Relaxed structures from a DFT study of N on O's site in amorphous In-Zn oxide (In:Zn = 1:5)

They can include metastable forms and reference structures, such as a clean host or a free molecule. Learned potentials proposed many of the starting structures, and made any amorphous part.

A periodic cell (In12NO77Zn60, charge +1), relaxed in r2SCAN:
150
Lattice="12.2209 0 0 0 12.2209 0 0 0 12.2209" pbc="T T T"
O 3.024 0.48 0.025
O 5.241 6.841 0.02
Zn 7.708 1.223 0.189
Zn 3.497 5.952 0.315
O 5.494 1.788 0.396
In 4.91 11.737 0.355
Zn 10.407 6.119 0.474
O 11.975 0.615 0.628
O 2.855 4.079 0.614
Zn 6.556 5.489 0.566
O 0.161 5.842 0.618
O 0.398 10.092 0.641
Zn 10.377 1.88 0.733
Zn 3.518 2.25 0.661
Zn 1.521 11.717 0.848
In 10.728 11.099 0.96
Zn 0.26 3.87 1.052
O 10.374 7.996 1.092
O 9.238 0.284 1.185
O 8.446 5.811 1.186
O 7.111 9.181 1.191
Zn 1.22 8.534 1.318
In 4.969 8.57 1.282
O 2.943 7.644 1.352
Zn 8.406 7.811 1.602
O 7.921 2.64 1.911
O 10.739 3.294 1.996
O 5.452 4.741 1.966
O 4.969 10.683 2.19
In 5.891 2.776 2.334
Zn 9.044 4.406 2.509
O 3.744 2.451 2.636
Zn 2.942 4.295 2.601
Zn 0.246 5.897 2.705
O 1.991 11.718 2.737
Zn 8.632 1.015 2.837
O 0.993 4.11 2.936
Zn 6.735 10.197 2.891
O 0.655 7.796 3.042
O 10.869 10.484 3.011
O 5.627 7.656 3.107
In 10.795 8.205 3.332
O 10.657 6.044 3.441
Zn 2.658 7.587 3.43
Zn 5.144 5.86 3.511
O 8.717 8.676 3.466
Zn 3.547 10.789 3.477
Zn 0.241 11.428 3.619
O 7.576 11.792 3.55
Zn 11.286 2.501 3.775
O 3.14 5.794 3.805
In 2.587 1.315 3.898
Zn 9.14 10.641 3.972
O 0.486 1.181 4.167
O 6.203 2.162 4.334
O 9.676 1.489 4.385
Zn 7.084 7.992 4.354
O 3.011 9.19 4.389
O 8.496 4.5 4.452
Zn 6.094 0.189 4.708
O 4.053 0.03 4.773
Zn 8.059 2.656 4.801
Zn 1.141 4.091 4.94
O 6.402 9.771 4.96
Zn 10.318 5.114 5.107
O 5.242 4.866 5.195
O 2.659 2.909 5.394
Zn 4.714 3.023 5.388
O 11.506 3.593 5.468
O 10.919 8.261 5.543
Zn 4.679 9.143 5.543
O 0.418 10.889 5.513
Zn 7.066 5.076 5.753
Zn 3.422 5.695 5.842
Zn 1.925 9.844 5.946
O 9.402 10.956 5.864
Zn 0.818 0.594 5.988
O 1.231 5.75 5.984
O 7.411 6.988 5.96
Zn 0.248 7.309 6.024
In 9.652 0.715 6.435
O 4.157 7.412 6.416
Zn 11.089 10.04 6.439
Zn 9.266 7.462 6.457
O 6.351 12.195 6.628
O 8.38 2.317 6.697
O 3.575 10.164 6.933
In 7.493 10.418 6.857
In 4.241 12.155 7.044
O 4.718 2.095 7.131
O 10.028 5.726 7.05
O 11.574 0.982 7.191
Zn 5.901 7.199 7.225
Zn 11.599 2.931 7.313
O 1.254 8.391 7.342
O 2.197 0.655 7.387
Zn 8.971 4.083 7.501
Zn 6.599 2.242 7.606
O 7.046 4.311 7.602
O 3.122 4.849 7.671
O 8.975 8.899 7.699
In 2.82 2.719 7.781
Zn 3.17 8.36 7.806
O 6.147 9.094 7.8
Zn 1.15 5.237 7.874
O 11.638 10.44 8.33
Zn 0.449 12.106 8.449
O 9.216 0.267 8.543
O 0.903 3.326 8.451
O 10.218 3.257 8.775
N 8.202 11.384 8.81
O 5.499 6.439 9.01
Zn 7.61 8.257 8.983
Zn 0.312 8.736 9
Zn 3.741 5.837 9.151
In 10.21 6.327 9.227
Zn 6.881 5.125 9.338
O 0.033 5.802 9.343
Zn 5.115 9.941 9.261
In 9.806 10.123 9.342
O 4.695 11.843 9.289
O 6.913 1.904 9.53
Zn 8.959 1.908 9.546
O 8.215 6.521 9.458
O 3.761 8.501 9.607
Zn 6.656 12.183 9.693
O 10.768 8.255 9.842
O 3.645 2.539 10.043
Zn 11.607 3.923 10.028
O 1.324 0.048 10.096
Zn 3.189 0.542 10.148
O 6.685 9.162 10.435
Zn 5.429 7.669 10.541
Zn 5.585 2.704 10.733
O 2.676 5.677 10.703
Zn 2.349 3.744 10.891
O 0.979 8.344 10.861
O 10.201 5.088 11.048
O 6.709 4.327 11.141
Zn 0.871 6.377 11.059
Zn 2.681 9.081 11.113
Zn 0.529 1.261 11.222
O 0.508 3.146 11.435
Zn 8.611 4.126 11.42
O 9.13 2.253 11.461
O 9.761 10.23 11.515
Zn 11.264 8.745 11.698
O 6.806 11.839 11.699
Zn 7.754 10.097 11.789
O 4.122 9.873 11.986

A periodic cell (In12NO77Zn60, charge +1), relaxed in HSE06:
150
Lattice="12.2209 0 0 0 12.2209 0 0 0 12.2209" pbc="T T T"
O 3.041 0.468 0.026
O 5.24 6.844 0.019
Zn 7.708 1.214 0.197
Zn 3.491 5.961 0.304
O 5.506 1.783 0.412
In 4.909 11.717 0.35
Zn 10.403 6.12 0.479
O 11.97 0.606 0.617
O 2.884 4.076 0.611
Zn 6.547 5.482 0.561
O 0.155 5.845 0.615
O 0.391 10.095 0.64
Zn 10.369 1.869 0.74
Zn 3.54 2.241 0.669
Zn 1.519 11.723 0.852
In 10.73 11.097 0.959
Zn 0.243 3.878 1.054
O 10.377 7.996 1.094
O 9.245 0.274 1.188
O 8.45 5.792 1.182
O 7.111 9.169 1.187
O 2.941 7.655 1.344
Zn 1.203 8.53 1.322
In 4.975 8.562 1.282
Zn 8.416 7.809 1.608
O 7.914 2.617 1.927
O 10.734 3.284 2.001
O 5.479 4.724 1.978
O 4.969 10.681 2.181
In 5.89 2.768 2.341
Zn 9.015 4.376 2.506
O 3.745 2.444 2.643
Zn 2.933 4.285 2.599
Zn 0.237 5.907 2.701
O 1.989 11.726 2.738
Zn 8.628 0.989 2.842
O 0.989 4.122 2.93
Zn 6.724 10.184 2.89
O 0.652 7.807 3.047
O 10.867 10.487 3.004
O 5.639 7.653 3.096
In 10.795 8.206 3.339
Zn 2.66 7.594 3.418
Zn 5.138 5.858 3.502
O 10.665 6.066 3.458
O 8.723 8.67 3.467
Zn 3.547 10.798 3.467
O 7.574 11.771 3.549
Zn 0.243 11.428 3.626
Zn 11.278 2.487 3.788
O 3.143 5.798 3.793
In 2.592 1.315 3.899
Zn 9.139 10.626 3.985
O 0.503 1.184 4.166
O 6.206 2.154 4.33
O 9.668 1.474 4.393
Zn 7.088 7.993 4.362
O 3.019 9.196 4.383
O 8.497 4.49 4.455
Zn 6.096 0.181 4.713
O 4.044 0.036 4.772
Zn 8.062 2.648 4.809
Zn 1.135 4.092 4.935
O 6.408 9.764 4.965
Zn 10.317 5.109 5.104
O 5.242 4.865 5.194
O 2.659 2.907 5.385
Zn 4.716 3.021 5.383
O 11.504 3.587 5.47
O 10.918 8.266 5.543
O 0.419 10.891 5.516
Zn 4.677 9.153 5.55
Zn 7.064 5.079 5.753
Zn 3.423 5.7 5.837
Zn 1.933 9.849 5.936
O 9.395 10.965 5.875
Zn 0.81 0.593 5.988
O 1.224 5.751 5.981
O 7.408 6.985 5.965
Zn 0.251 7.32 6.032
In 9.644 0.715 6.442
O 4.152 7.418 6.419
Zn 11.085 10.044 6.442
Zn 9.262 7.464 6.47
O 6.337 12.173 6.628
O 8.381 2.312 6.702
O 3.577 10.181 6.931
In 7.494 10.424 6.871
In 4.242 12.163 7.042
O 4.717 2.095 7.13
O 10.032 5.732 7.055
O 11.563 0.974 7.184
Zn 5.891 7.205 7.225
Zn 11.599 2.919 7.32
O 1.249 8.406 7.345
O 2.204 0.664 7.376
Zn 8.979 4.084 7.504
Zn 6.596 2.27 7.624
O 7.058 4.314 7.604
O 3.122 4.84 7.668
O 8.976 8.912 7.703
In 2.819 2.72 7.758
Zn 3.166 8.379 7.796
O 6.154 9.095 7.792
Zn 1.15 5.224 7.866
O 11.628 10.447 8.341
O 0.914 3.32 8.433
Zn 0.449 12.109 8.449
O 9.195 0.268 8.536
O 10.219 3.251 8.778
N 8.223 11.394 8.807
O 5.498 6.444 9.016
Zn 7.611 8.263 8.982
Zn 0.307 8.75 9.008
Zn 3.758 5.8 9.151
In 10.214 6.336 9.229
Zn 5.111 9.94 9.242
Zn 6.891 5.145 9.336
O 0.026 5.801 9.333
In 9.804 10.123 9.343
O 4.697 11.841 9.281
O 8.229 6.529 9.435
O 6.913 1.901 9.536
Zn 8.958 1.904 9.552
O 3.762 8.507 9.597
Zn 6.658 12.181 9.692
O 10.761 8.259 9.839
Zn 11.6 3.937 10.028
O 1.328 0.075 10.087
Zn 3.196 0.558 10.144
O 3.652 2.548 10.052
O 6.684 9.168 10.425
Zn 5.423 7.682 10.542
Zn 5.594 2.706 10.746
O 2.675 5.679 10.697
Zn 2.35 3.747 10.901
O 0.977 8.347 10.867
O 10.197 5.105 11.038
Zn 0.869 6.381 11.045
O 6.721 4.331 11.133
Zn 2.692 9.069 11.105
Zn 0.519 1.268 11.221
O 0.504 3.153 11.433
Zn 8.621 4.126 11.437
O 9.127 2.252 11.467
O 9.765 10.236 11.514
Zn 11.255 8.758 11.695
O 6.794 11.837 11.702
Zn 7.745 10.096 11.789
O 4.128 9.857 11.997

A periodic cell (In12NO77Zn60, net moment 1 μB), relaxed in r2SCAN:
150
Lattice="12.2209 0 0 0 12.2209 0 0 0 12.2209" pbc="T T T"
O 3.109 0.481 0.02
O 5.231 6.848 0.006
Zn 7.675 1.207 0.151
Zn 3.509 5.917 0.296
In 4.948 11.707 0.3
O 5.579 1.78 0.434
Zn 10.345 6.072 0.456
O 2.876 4.043 0.61
Zn 6.583 5.527 0.597
O 0.09 5.75 0.587
O 0.41 10.144 0.579
O 11.97 0.646 0.736
Zn 3.554 2.224 0.696
Zn 10.327 1.89 0.799
Zn 1.521 11.82 0.79
In 10.72 11.138 0.892
Zn 0.232 3.774 1.057
O 10.383 7.969 1.066
O 9.174 0.273 1.214
O 7.086 9.18 1.19
O 8.441 5.856 1.256
O 2.915 7.625 1.337
Zn 1.216 8.59 1.278
In 4.936 8.557 1.285
Zn 8.418 7.842 1.588
O 7.955 2.71 2.001
O 5.442 4.746 1.961
O 10.736 3.264 2.088
O 4.962 10.68 2.161
In 5.914 2.791 2.356
Zn 2.947 4.29 2.599
Zn 9.055 4.429 2.562
Zn 0.202 5.883 2.641
O 3.765 2.449 2.664
O 1.999 11.785 2.706
Zn 8.615 1.055 2.873
O 1.007 4.127 2.913
Zn 6.721 10.204 2.875
O 10.883 10.496 2.95
O 0.63 7.794 2.974
O 5.644 7.621 3.078
In 10.79 8.21 3.329
Zn 2.607 7.564 3.396
O 8.725 8.71 3.441
Zn 3.53 10.821 3.44
Zn 5.143 5.843 3.523
O 10.656 6.052 3.475
O 7.542 11.801 3.541
Zn 0.247 11.471 3.563
O 3.149 5.795 3.815
Zn 11.219 2.428 3.879
Zn 9.173 10.72 3.878
In 2.581 1.338 3.951
O 0.488 1.18 4.244
Zn 7.118 7.937 4.293
O 2.98 9.193 4.321
O 6.222 2.184 4.363
O 9.604 1.441 4.491
O 8.508 4.536 4.522
Zn 6.1 0.228 4.72
O 4.083 0.036 4.763
Zn 8.074 2.688 4.871
Zn 1.114 4.096 4.912
O 6.352 9.699 4.871
O 5.287 4.903 5.228
Zn 10.323 5.154 5.17
O 2.695 2.978 5.373
Zn 4.746 3.059 5.393
O 0.414 10.832 5.425
O 11.491 3.607 5.488
Zn 4.623 9.099 5.457
O 10.891 8.252 5.56
Zn 7.109 5.158 5.798
Zn 3.412 5.696 5.844
O 9.363 10.93 5.79
Zn 1.919 9.831 5.939
O 1.211 5.747 5.976
O 7.442 7.09 5.998
Zn 0.229 7.31 6.044
Zn 0.757 0.47 6.07
O 4.174 7.41 6.407
Zn 11.072 10.065 6.385
In 9.416 0.624 6.63
Zn 9.273 7.549 6.587
In 7.457 10.26 6.638
O 6.414 12.065 6.629
O 8.309 2.349 6.78
O 3.591 10.16 6.875
In 4.266 12.155 7.035
O 4.772 2.106 7.122
O 10.011 5.774 7.116
O 11.431 0.904 7.158
O 2.247 0.693 7.299
Zn 11.569 2.845 7.295
Zn 5.902 7.236 7.267
O 1.286 8.36 7.331
Zn 8.994 4.067 7.628
In 2.815 2.709 7.732
O 7.09 4.455 7.661
O 3.109 4.838 7.655
Zn 6.567 2.479 7.757
Zn 3.197 8.37 7.798
O 6.161 9.126 7.819
O 8.953 9.121 7.762
Zn 1.116 5.21 7.86
O 11.704 10.402 8.212
O 0.884 3.303 8.394
N 8.606 12.044 8.67
Zn 0.194 12.187 8.651
O 10.226 3.148 8.803
O 5.438 6.474 9.03
Zn 0.305 8.746 8.97
Zn 7.668 8.415 9.056
Zn 3.734 5.735 9.177
O 4.779 11.92 9.242
In 10.214 6.399 9.272
Zn 5.126 10.02 9.259
Zn 6.89 5.257 9.407
O 0.015 5.78 9.355
In 9.942 10.484 9.387
O 8.214 6.653 9.466
Zn 6.788 0.106 9.557
O 6.895 2.041 9.609
O 3.749 8.607 9.59
Zn 9.381 1.503 9.661
O 10.744 8.361 9.793
O 10.871 0.282 10.034
O 3.647 2.592 10.035
Zn 11.589 3.904 10.027
O 1.409 0.076 10.104
Zn 3.216 0.603 10.131
Zn 5.356 7.73 10.538
O 6.628 9.22 10.452
O 2.651 5.622 10.712
Zn 5.546 2.765 10.769
Zn 2.265 3.663 10.923
O 0.961 8.313 10.853
O 10.126 5.076 11.002
Zn 0.127 1.114 11.086
Zn 0.863 6.351 11.075
Zn 2.633 9.129 11.088
O 6.686 4.4 11.166
Zn 8.564 4.02 11.263
O 0.446 3.053 11.425
O 9.121 2.223 11.499
O 9.683 10.182 11.527
O 6.815 11.839 11.568
Zn 11.216 8.725 11.665
Zn 7.724 10.096 11.808
O 4.098 9.853 11.988

A periodic cell (In12NO77Zn60, net moment 1 μB), relaxed in HSE06:
150
Lattice="12.2209 0 0 0 12.2209 0 0 0 12.2209" pbc="T T T"
O 3.123 0.466 0.02
O 5.224 6.849 0.001
Zn 7.674 1.2 0.168
Zn 3.498 5.92 0.287
In 4.941 11.684 0.296
O 5.593 1.781 0.448
Zn 10.355 6.084 0.464
O 2.891 4.036 0.612
Zn 6.565 5.52 0.594
O 0.097 5.758 0.588
O 0.398 10.142 0.576
O 11.962 0.638 0.727
Zn 3.58 2.215 0.699
Zn 10.321 1.883 0.819
Zn 1.512 11.831 0.794
In 10.721 11.14 0.902
Zn 0.229 3.785 1.057
O 10.387 7.974 1.07
O 9.18 0.266 1.222
O 8.443 5.835 1.245
O 7.087 9.164 1.184
O 2.912 7.637 1.329
In 4.94 8.546 1.28
Zn 1.198 8.587 1.287
Zn 8.428 7.833 1.59
O 7.947 2.694 2.032
O 5.457 4.728 1.97
O 10.738 3.261 2.096
O 4.957 10.668 2.148
In 5.914 2.785 2.366
Zn 2.941 4.272 2.601
Zn 9.037 4.407 2.564
Zn 0.197 5.89 2.641
O 3.769 2.435 2.67
O 1.994 11.791 2.707
Zn 8.606 1.032 2.883
O 1.005 4.135 2.913
Zn 6.709 10.186 2.869
O 10.884 10.497 2.949
O 0.626 7.802 2.983
O 5.657 7.614 3.06
In 10.792 8.21 3.335
Zn 2.611 7.57 3.385
O 8.732 8.699 3.439
Zn 3.527 10.828 3.427
Zn 5.133 5.841 3.512
O 10.662 6.07 3.484
O 7.539 11.775 3.536
Zn 0.25 11.471 3.581
O 3.149 5.798 3.803
Zn 11.221 2.417 3.893
Zn 9.172 10.7 3.888
In 2.588 1.335 3.956
O 0.51 1.183 4.255
Zn 7.121 7.931 4.294
O 2.984 9.199 4.317
O 6.231 2.176 4.362
O 9.604 1.425 4.493
O 8.513 4.526 4.53
Zn 6.102 0.222 4.718
O 4.079 0.038 4.754
Zn 8.085 2.678 4.878
Zn 1.113 4.099 4.911
O 6.354 9.683 4.87
O 5.289 4.903 5.221
Zn 10.327 5.149 5.164
O 2.705 2.981 5.36
Zn 4.759 3.057 5.393
O 0.409 10.835 5.44
O 11.492 3.604 5.492
Zn 4.617 9.105 5.465
O 10.891 8.255 5.556
Zn 7.106 5.155 5.797
Zn 3.416 5.698 5.838
O 9.353 10.937 5.797
Zn 1.925 9.839 5.932
O 1.206 5.752 5.976
O 7.435 7.081 5.997
Zn 0.755 0.466 6.084
Zn 0.234 7.321 6.053
O 4.166 7.413 6.408
Zn 11.062 10.062 6.395
In 9.418 0.617 6.634
Zn 9.265 7.549 6.588
In 7.45 10.251 6.626
O 6.404 12.044 6.622
O 8.327 2.337 6.787
O 3.593 10.175 6.873
In 4.272 12.161 7.028
O 4.782 2.108 7.127
O 10.02 5.785 7.115
O 11.421 0.905 7.155
O 2.277 0.708 7.269
Zn 11.572 2.842 7.304
Zn 5.891 7.238 7.266
O 1.276 8.378 7.335
Zn 9 4.08 7.616
In 2.82 2.711 7.694
O 7.097 4.442 7.657
O 3.115 4.829 7.651
O 8.949 9.131 7.747
Zn 6.582 2.473 7.765
Zn 3.188 8.387 7.787
O 6.165 9.124 7.807
Zn 1.123 5.197 7.855
O 11.68 10.408 8.23
O 0.904 3.295 8.373
N 8.578 11.991 8.645
Zn 0.139 12.199 8.676
O 10.229 3.175 8.802
O 5.438 6.472 9.034
Zn 7.676 8.42 9.044
Zn 0.295 8.76 8.979
Zn 3.753 5.696 9.18
Zn 5.121 10.013 9.237
O 4.776 11.915 9.233
O 0.012 5.785 9.343
In 10.221 6.411 9.269
Zn 6.9 5.27 9.394
O 8.228 6.654 9.424
In 9.938 10.498 9.404
Zn 6.768 0.096 9.566
O 6.951 2.024 9.615
O 3.752 8.605 9.578
Zn 9.345 1.575 9.687
O 10.733 8.365 9.798
O 10.804 0.309 10.022
Zn 11.585 3.928 10.033
O 1.394 0.111 10.09
Zn 3.205 0.617 10.123
O 3.677 2.594 10.058
O 6.636 9.223 10.436
Zn 5.36 7.738 10.534
O 2.65 5.614 10.706
Zn 5.583 2.757 10.775
Zn 2.272 3.654 10.929
O 0.961 8.316 10.857
O 10.129 5.111 10.998
Zn 0.093 1.122 11.076
Zn 0.866 6.354 11.06
Zn 2.647 9.114 11.076
O 6.698 4.408 11.153
Zn 8.578 4.059 11.317
O 0.438 3.064 11.421
O 9.106 2.255 11.54
O 9.686 10.196 11.534
O 6.801 11.836 11.581
Zn 11.215 8.746 11.665
Zn 7.716 10.093 11.808
O 4.112 9.833 11.988

A periodic cell (In12NO77Zn60, charge -1), relaxed in r2SCAN:
150
Lattice="12.2209 0 0 0 12.2209 0 0 0 12.2209" pbc="T T T"
O 3.136 0.489 0.049
O 5.244 6.848 0.009
Zn 7.682 1.187 0.103
Zn 3.519 5.926 0.293
In 4.967 11.706 0.315
O 5.597 1.785 0.439
Zn 10.324 6.055 0.439
O 2.899 4.055 0.611
Zn 6.601 5.518 0.587
O 0.078 5.741 0.575
O 0.422 10.15 0.576
Zn 3.568 2.235 0.702
O 12.003 0.668 0.782
Zn 10.337 1.896 0.762
Zn 1.54 11.818 0.787
In 10.742 11.164 0.877
Zn 0.229 3.767 1.053
O 10.381 7.949 1.068
O 9.184 0.287 1.193
O 7.084 9.187 1.201
O 8.44 5.865 1.266
O 2.924 7.625 1.338
Zn 1.222 8.586 1.254
In 4.944 8.558 1.288
Zn 8.413 7.844 1.602
O 7.968 2.731 1.999
O 5.455 4.763 1.966
O 10.739 3.261 2.074
O 4.954 10.671 2.175
In 5.926 2.804 2.348
Zn 2.957 4.303 2.602
Zn 9.053 4.427 2.561
Zn 0.193 5.887 2.625
O 3.765 2.462 2.67
O 1.986 11.777 2.708
Zn 8.621 1.061 2.852
O 1.014 4.136 2.901
Zn 6.703 10.184 2.913
O 10.87 10.495 2.932
O 0.634 7.796 2.956
O 5.656 7.649 3.101
In 10.793 8.214 3.324
Zn 2.608 7.574 3.396
O 8.726 8.704 3.442
Zn 3.511 10.817 3.444
Zn 5.159 5.866 3.528
O 10.66 6.051 3.481
O 7.529 11.813 3.497
Zn 0.23 11.466 3.559
O 3.16 5.808 3.815
In 2.559 1.343 3.938
Zn 11.206 2.418 3.871
Zn 9.152 10.72 3.873
O 0.473 1.172 4.246
O 6.212 2.188 4.347
Zn 7.125 7.977 4.346
O 2.996 9.186 4.338
O 9.598 1.436 4.481
O 8.506 4.527 4.521
O 4.046 0.044 4.745
Zn 6.077 0.22 4.681
Zn 8.069 2.672 4.862
Zn 1.105 4.102 4.902
O 6.395 9.735 4.931
O 5.282 4.9 5.222
Zn 10.314 5.148 5.172
O 2.679 2.982 5.363
Zn 4.732 3.055 5.377
O 0.402 10.812 5.419
O 11.488 3.602 5.48
O 10.896 8.244 5.55
Zn 4.656 9.139 5.486
Zn 7.103 5.136 5.804
Zn 3.424 5.712 5.847
O 9.379 10.936 5.765
Zn 1.91 9.819 5.938
O 1.209 5.751 5.967
O 7.44 7.057 6.005
Zn 0.229 7.312 6.046
Zn 0.734 0.447 6.072
O 4.19 7.426 6.413
Zn 11.047 10.056 6.402
Zn 9.267 7.539 6.579
O 6.326 12.115 6.575
In 9.409 0.613 6.667
O 8.298 2.346 6.766
In 7.503 10.404 6.789
O 3.571 10.165 6.88
In 4.237 12.167 7.025
O 4.742 2.133 7.118
O 10.008 5.756 7.12
O 11.434 0.89 7.18
O 2.223 0.698 7.298
Zn 11.563 2.83 7.285
Zn 5.924 7.273 7.275
O 1.287 8.343 7.345
Zn 8.989 4.039 7.64
Zn 6.554 2.457 7.748
In 2.8 2.718 7.727
O 7.088 4.441 7.665
O 3.097 4.853 7.653
O 8.989 9.086 7.746
Zn 3.202 8.38 7.803
O 6.179 9.153 7.833
Zn 1.105 5.218 7.853
O 11.716 10.399 8.215
O 0.875 3.309 8.383
N 8.55 11.958 8.583
Zn 0.238 12.173 8.689
O 10.225 3.109 8.798
O 5.437 6.477 9.024
Zn 0.292 8.749 8.979
Zn 7.714 8.437 9.062
Zn 3.729 5.751 9.17
O 4.787 11.915 9.226
In 10.211 6.397 9.269
Zn 5.147 10.024 9.282
Zn 6.888 5.26 9.398
O 0.01 5.769 9.358
In 9.958 10.566 9.411
Zn 6.811 0.094 9.484
O 8.211 6.654 9.476
Zn 9.432 1.373 9.623
O 6.841 2.031 9.603
O 3.759 8.61 9.595
O 10.744 8.353 9.807
O 3.637 2.6 10.039
Zn 11.583 3.875 10.018
O 1.491 0.017 10.132
O 10.976 0.253 10.101
Zn 3.265 0.598 10.137
Zn 5.371 7.723 10.536
O 6.647 9.197 10.465
O 2.653 5.632 10.712
Zn 5.529 2.765 10.766
Zn 2.268 3.675 10.929
O 0.97 8.314 10.864
O 10.112 5.05 10.989
Zn 0.196 1.09 11.107
Zn 0.858 6.353 11.07
Zn 2.634 9.161 11.073
Zn 8.559 3.958 11.179
O 6.689 4.396 11.158
O 0.46 3.051 11.423
O 9.131 2.18 11.45
O 9.688 10.18 11.547
O 6.81 11.827 11.55
Zn 11.195 8.721 11.671
Zn 7.73 10.097 11.814
O 4.105 9.858 11.991

A periodic cell (In12NO77Zn60, charge -1), relaxed in HSE06:
150
Lattice="12.2209 0 0 0 12.2209 0 0 0 12.2209" pbc="T T T"
O 5.244 6.85 0.008
O 3.144 0.475 0.053
Zn 7.681 1.187 0.132
Zn 3.514 5.934 0.285
In 4.958 11.688 0.313
Zn 10.32 6.063 0.442
O 5.592 1.789 0.453
O 2.915 4.054 0.615
Zn 6.596 5.511 0.579
O 0.073 5.751 0.573
O 0.413 10.149 0.575
Zn 3.582 2.226 0.709
O 12.001 0.658 0.77
Zn 10.333 1.88 0.769
Zn 1.537 11.819 0.801
In 10.747 11.159 0.886
Zn 0.213 3.781 1.053
O 10.382 7.955 1.069
O 9.196 0.273 1.201
O 7.087 9.175 1.197
O 8.443 5.851 1.266
O 2.925 7.639 1.33
Zn 1.204 8.579 1.258
In 4.953 8.55 1.283
Zn 8.422 7.838 1.613
O 7.95 2.695 1.994
O 5.481 4.747 1.974
O 10.729 3.255 2.072
O 4.951 10.664 2.164
In 5.919 2.796 2.354
Zn 9.022 4.394 2.549
Zn 2.941 4.289 2.606
Zn 0.184 5.898 2.623
O 3.761 2.454 2.679
O 1.983 11.78 2.716
Zn 8.615 1.036 2.858
O 1.002 4.147 2.9
Zn 6.692 10.17 2.91
O 10.872 10.494 2.934
O 0.631 7.806 2.962
O 5.664 7.65 3.09
In 10.795 8.217 3.333
Zn 2.612 7.583 3.384
O 8.733 8.698 3.447
Zn 3.514 10.822 3.437
Zn 5.15 5.865 3.512
O 10.67 6.077 3.497
O 7.527 11.791 3.495
Zn 0.233 11.462 3.576
O 3.16 5.812 3.803
In 2.565 1.339 3.945
Zn 11.203 2.409 3.88
Zn 9.152 10.703 3.889
O 0.49 1.175 4.249
O 6.218 2.18 4.34
O 3.001 9.192 4.338
Zn 7.126 7.979 4.353
O 9.595 1.425 4.479
O 8.506 4.513 4.515
O 4.045 0.048 4.741
Zn 6.081 0.212 4.682
Zn 8.078 2.66 4.868
Zn 1.098 4.108 4.901
O 6.399 9.729 4.937
O 5.282 4.901 5.213
Zn 10.312 5.143 5.163
O 2.681 2.985 5.351
Zn 4.742 3.054 5.371
O 0.399 10.813 5.433
O 11.485 3.599 5.48
Zn 4.654 9.146 5.495
O 10.896 8.249 5.55
Zn 7.1 5.136 5.797
Zn 3.43 5.718 5.841
O 9.37 10.948 5.777
Zn 1.917 9.827 5.934
O 1.204 5.755 5.966
O 7.435 7.05 6.006
Zn 0.725 0.446 6.075
Zn 0.235 7.325 6.053
O 4.187 7.431 6.418
Zn 11.037 10.055 6.413
Zn 9.261 7.539 6.584
O 6.318 12.101 6.574
In 9.404 0.607 6.686
O 8.307 2.336 6.769
In 7.503 10.406 6.797
O 3.575 10.181 6.88
In 4.242 12.173 7.023
O 4.743 2.136 7.114
O 10.011 5.761 7.12
O 11.423 0.888 7.177
O 2.243 0.709 7.268
Zn 11.562 2.825 7.29
Zn 5.919 7.278 7.279
O 1.282 8.359 7.351
Zn 8.993 4.042 7.632
O 3.099 4.844 7.647
In 2.796 2.72 7.682
O 7.095 4.435 7.658
O 8.991 9.098 7.737
Zn 6.557 2.461 7.754
Zn 1.109 5.205 7.846
Zn 3.198 8.398 7.796
O 6.19 9.155 7.829
O 11.698 10.403 8.233
O 0.89 3.3 8.359
N 8.545 11.952 8.583
Zn 0.217 12.177 8.698
O 10.225 3.119 8.799
O 5.434 6.475 9.029
Zn 0.281 8.757 8.988
Zn 7.728 8.446 9.06
Zn 3.745 5.711 9.172
O 4.785 11.912 9.22
O 0.005 5.765 9.347
In 10.215 6.4 9.266
Zn 5.147 10.021 9.269
Zn 6.894 5.273 9.385
O 8.223 6.655 9.44
In 9.955 10.594 9.418
Zn 6.805 0.098 9.498
Zn 9.421 1.386 9.631
O 6.847 2.03 9.605
O 3.767 8.61 9.587
O 10.738 8.343 9.809
Zn 11.576 3.888 10.02
O 1.491 0.051 10.115
O 10.967 0.269 10.097
Zn 3.268 0.618 10.132
O 3.651 2.609 10.063
Zn 5.379 7.73 10.533
O 6.657 9.203 10.457
O 2.653 5.632 10.709
Zn 5.545 2.766 10.777
Zn 2.272 3.676 10.94
O 0.971 8.316 10.872
O 10.108 5.069 10.981
Zn 0.195 1.096 11.104
O 6.706 4.402 11.145
Zn 0.857 6.356 11.054
Zn 2.651 9.141 11.066
Zn 8.572 3.958 11.19
O 0.454 3.062 11.421
O 9.124 2.179 11.463
O 9.694 10.198 11.542
O 6.798 11.831 11.573
Zn 11.185 8.737 11.666
Zn 7.725 10.101 11.819
O 4.116 9.842 11.995
